Relaxed surfaces of Mn2Ga3Ni8Al2Si (R3m)

Miller indices refer to the conventional cell with roughly a = 4.0 Å, c = 39.9 Å. A slab's termination, or an adsorbate's site, needn't be the most stable one. Unless it was free, the lattice is the bulk crystal's, which may come from another functional.

A (0001) slab (4 Al, 6 Ga, 4 Mn, 16 Ni and 2 Si atoms, net moment 0.6 μB), relaxed in r2SCAN with the first 12 atoms held:
32
Lattice="4.048 0 0 0 6.993 0 0 0 27.5429" pbc="T T F"
Ni 0 0.119 12.257
Ni 2.024 3.615 12.257
Si 0 2.458 12.853
Si 2.024 5.954 12.853
Mn 2.024 1.312 13.768
Mn 0 4.808 13.768
Ni 0 0.131 14.676
Ni 2.024 3.627 14.676
Ni 0 2.459 15.34
Ni 2.024 5.955 15.34
Ga 2.024 1.289 16.256
Ga 0 4.786 16.256
Ni 2.024 3.587 7.509
Al 0 2.34 7.863
Al 2.024 5.952 7.916
Ni 0 4.716 8.728
Ni 2.024 1.267 8.764
Ga 0 0.08 9.573
Ga 2.024 3.577 9.792
Ni 2.024 5.941 10.394
Ni 0 2.375 10.462
Mn 0 4.781 11.238
Mn 2.024 1.251 11.274
Ni 0 0.171 17.106
Ni 2.024 3.571 17.147
Al 2.024 5.95 17.777
Al 0 2.457 18.017
Ni 2.024 1.273 18.731
Ni 0 4.814 18.724
Ga 2.024 3.609 19.608
Ga 0 0.167 19.665
Ni 2.024 5.944 20.03

A (0001) slab (4 Al, 6 Ga, 4 Mn, 16 Ni and 2 Si atoms), relaxed in r2SCAN with the first 12 atoms held:
32
Lattice="4.048 0 0 0 6.993 0 0 0 26.6044" pbc="T T F"
Mn 2.024 1.312 11.228
Mn 0 4.808 11.228
Ni 0 0.131 12.135
Ni 2.024 3.627 12.135
Ni 0 2.459 12.8
Ni 2.024 5.955 12.8
Ga 2.024 1.289 13.716
Ga 0 4.786 13.716
Ni 0 0.126 14.577
Ni 2.024 3.622 14.577
Al 0 2.46 15.348
Al 2.024 5.957 15.348
Ga 0 0.119 7.259
Ga 2.024 3.616 7.259
Ni 0 2.465 8.036
Ni 2.024 5.961 8.036
Mn 2.024 1.292 8.619
Mn 0 4.789 8.619
Ni 0 0.123 9.732
Ni 2.024 3.62 9.732
Si 0 2.466 10.356
Si 2.024 5.963 10.356
Ni 2.024 1.296 16.204
Ni 0 4.792 16.204
Ga 0 0.135 16.971
Ga 2.024 3.632 16.971
Ni 0 2.474 17.943
Ni 2.024 5.971 17.943
Al 2.024 1.309 18.794
Al 0 4.805 18.794
Ni 0 0.145 19.249
Ni 2.024 3.642 19.249

A (11-23) slab (12 Al, 18 Ga, 12 Mn, 48 Ni and 6 Si atoms, net moment 0.1 μB), relaxed in r2SCAN with the first 36 atoms held:
96
Lattice="6.993 0 0 -1.1125 13.4165 0 0 0 26.1468" pbc="T T F"
Ni 5.852 2.465 10.903
Ni 1.187 3.122 11.003
Ga 3.514 4.028 11.142
Ni 5.847 4.879 11.272
Al 1.189 5.642 11.388
Ni 3.523 6.473 11.515
Ga 5.858 7.29 11.64
Ni 1.201 8.127 11.767
Al 3.531 8.937 11.891
Ni 5.863 9.711 12.009
Ga 1.198 10.638 12.151
Ni 3.525 11.386 12.265
Mn 5.876 12.202 12.389
Ni 1.231 13.185 12.539
Si 4.683 0.358 12.629
Mn 0.04 1.263 12.767
Ni 2.356 2.16 12.904
Ni 4.684 2.817 13.004
Ga 0.018 3.722 13.142
Ni 2.351 4.574 13.272
Al 4.685 5.336 13.389
Ni 0.026 6.167 13.516
Ga 2.362 6.985 13.64
Ni 4.697 7.822 13.768
Al 0.034 8.632 13.892
Ni 2.366 9.405 14.01
Ga 4.695 10.333 14.151
Ni 0.028 11.081 14.265
Mn 2.38 11.896 14.39
Ni 4.728 12.88 14.54
Si 1.186 0.053 14.63
Mn 3.537 0.958 14.768
Ni 5.852 1.855 14.905
Ni 1.187 2.511 15.005
Ga 3.514 3.417 15.143
Ni 5.847 4.268 15.273
Ga 3.551 4.579 7.36
Al 1.144 6.354 7.407
Ga 5.803 7.925 7.422
Ni 5.76 5.572 7.468
Ni 3.474 7.044 7.626
Al 3.494 9.548 7.802
Ni 1.143 8.762 7.868
Ga 1.116 11.238 8.015
Ni 5.863 10.218 8.115
Mn 5.768 12.722 8.206
Ni 3.396 11.997 8.328
Si 4.57 0.929 8.577
Ni 2.29 0.253 8.682
Mn 0.045 1.822 8.663
Ni 2.427 2.784 8.879
Ni 4.852 3.267 8.863
Ga 0.065 4.313 9.062
Ni 2.293 5.217 9.326
Al 4.664 5.943 9.454
Ni -0.004 6.777 9.56
Ga 2.344 7.629 9.646
Ni 4.696 8.407 9.778
Al 0.025 9.24 9.919
Ni 2.35 10.04 10.016
Ga 4.668 10.942 10.118
Ni -0.005 11.733 10.23
Mn 2.37 12.5 10.424
Ni 5.833 0.05 10.527
Si 1.158 0.679 10.632
Mn 3.528 1.572 10.761
Al 1.194 5.013 15.425
Ni 3.511 5.857 15.513
Ga 5.845 6.692 15.635
Ni 1.201 7.507 15.75
Al 3.523 8.339 15.879
Ni 5.846 9.126 15.999
Ga 1.184 10.02 16.176
Ni 3.497 10.836 16.318
Mn 5.87 11.612 16.344
Ni 1.224 12.526 16.518
Mn 0.1 0.73 16.654
Si 3.544 13.235 16.701
Ni 2.492 1.54 16.805
Ni 4.715 2.381 17.034
Ni 2.347 3.946 17.262
Ga 0 3.236 17.382
Ni 0.021 5.662 17.424
Al 4.683 4.775 17.508
Ni 4.665 7.227 17.668
Ga 2.352 6.334 17.808
Ni 2.354 8.765 17.891
Al 0.003 8.033 17.997
Ni -0.087 10.485 18.189
Ga 4.613 9.619 18.271
Ni 4.696 12.056 18.366
Mn 2.272 11.259 18.537
Ni 5.887 0.992 18.601
Si -0.046 12.767 18.645
Ni 1.175 1.591 18.743
Mn 3.458 0.61 18.867

A (10-11) slab (8 Al, 12 Ga, 8 Mn, 32 Ni and 4 Si atoms), relaxed in r2SCAN with the first 24 atoms held:
64
Lattice="4.048 0 0 -2.024 13.3095 0 0 0 27.9629" pbc="T T F"
Ni 2.024 1.495 11.442
Si 0 12.401 11.69
Ni 0 9.923 11.898
Al 0 7.383 12.113
Ni 0 4.879 12.335
Ga 0 2.347 12.545
Ni 2.024 13.092 12.793
Ni 2.024 10.682 13.007
Ni 2.024 8.249 13.206
Ga 2.024 5.819 13.421
Ni 2.024 3.38 13.631
Mn 2.024 0.87 13.854
Mn 0 11.685 14.109
Ga 0 9.205 14.294
Ni 0 6.74 14.509
Al 0 4.257 14.725
Ni 0 1.788 14.927
Si 2.024 12.693 15.174
Ni 2.024 10.215 15.382
Al 2.024 7.675 15.597
Ni 2.024 5.171 15.819
Ga 2.024 2.639 16.029
Ni 2.024 0.075 16.277
Ni 0 10.975 16.491
Mn 0 11.15 7.222
Ga 0 8.593 7.466
Al 0 3.628 7.757
Ni 0 6.066 7.765
Ni 0 1.147 8.139
Ni 2.024 9.762 8.2
Si 2.024 12.13 8.333
Al 2.024 7.107 8.473
Ni 2.024 4.624 8.785
Ga 2.024 2.07 8.934
Ni 0 12.896 9.241
Ni 0 10.369 9.541
Ni 0 7.868 9.781
Ga 0 5.472 9.998
Ni 0 3.048 10.128
Mn 0 0.562 10.418
Ga 2.024 8.913 10.697
Mn 2.024 11.384 10.68
Ni 2.024 6.462 11.016
Al 2.024 3.955 11.204
Ni 0 8.491 16.718
Ga 0 6.079 16.938
Ni 0 3.632 17.126
Mn 0 1.189 17.312
Mn 2.024 12.054 17.632
Ga 2.024 9.514 17.69
Ni 2.024 7.001 17.961
Al 2.024 4.524 18.148
Ni 2.024 2.064 18.439
Ni 0 10.306 18.871
Al 0 7.894 19.231
Ni 0 5.403 19.344
Si 0 12.52 19.537
Ni 0 0.47 19.637
Ga 0 2.94 19.698
Ni 2.024 8.884 19.929
Ni 2.024 11.331 19.863
Ni 2.024 4.052 20.376
Ga 2.024 6.448 20.379
Mn 2.024 1.471 20.845

A (10-17) slab (8 Al, 12 Ga, 8 Mn, 32 Ni and 4 Si atoms), relaxed in r2SCAN with the first 30 atoms held:
64
Lattice="4.048 0 0 -2.024 15.5436 0 0 0 28.2934" pbc="T T F"
Mn 0 15.244 11.469
Al 0 10.503 11.614
Ni 0 5.782 11.782
Si 0 1.078 11.969
Ni 2.024 11.768 12.203
Al 2.024 7.056 12.367
Ni 2.024 2.191 12.646
Ga 0 13.109 12.747
Ni 0 8.364 12.935
Mn 0 3.639 13.107
Ni 2.024 14.501 13.267
Ga 2.024 9.692 13.484
Ni 2.024 4.94 13.654
Ni 2.024 0.133 13.917
Ni 0 11.003 14.044
Ga 0 6.195 14.258
Mn 0 1.523 14.452
Al 2.024 12.326 14.597
Ni 2.024 7.605 14.765
Si 2.024 2.902 14.953
Ni 0 13.591 15.186
Al 0 8.88 15.351
Ni 0 4.014 15.629
Ga 2.024 14.933 15.73
Ni 2.024 10.188 15.919
Mn 2.024 5.462 16.09
Ni 2.024 0.78 16.25
Ga 0 11.515 16.468
Ni 0 6.763 16.637
Ni 0 1.956 16.901
Mn 0 0.26 7.127
Ni 2.024 1.451 7.914
Ga 0 2.748 8.235
Mn 2.024 13.466 8.615
Ni 2.024 4.003 8.93
Si 0 14.923 8.924
Al 0 5.344 9.278
Ni 0 0.416 9.686
Ga 2.024 11.245 9.844
Ni 2.024 6.535 10.033
Ni 0 12.711 10.115
Mn 2.024 1.87 10.203
Ga 0 7.94 10.357
Ni 0 3.168 10.703
Ni 2.024 13.847 10.985
Ni 2.024 9.129 11.079
Ga 2.024 4.41 11.288
Ni 2.024 12.802 17.003
Mn 2.024 3.343 17.368
Ga 2.024 8.075 17.352
Al 0 14.104 17.551
Ni 0 9.498 17.69
Ni 2.024 15.33 18.11
Si 0 4.736 18.202
Ni 2.024 5.872 18.352
Al 2.024 10.676 18.444
Ga 2.024 1.131 18.574
Ni 0 12.054 18.816
Ni 0 2.577 19.304
Ni 2.024 3.811 19.608
Ga 2.024 13.231 19.6
Ni 0 14.578 19.866
Al 0 0.374 20.569
Ni 2.024 1.669 20.733
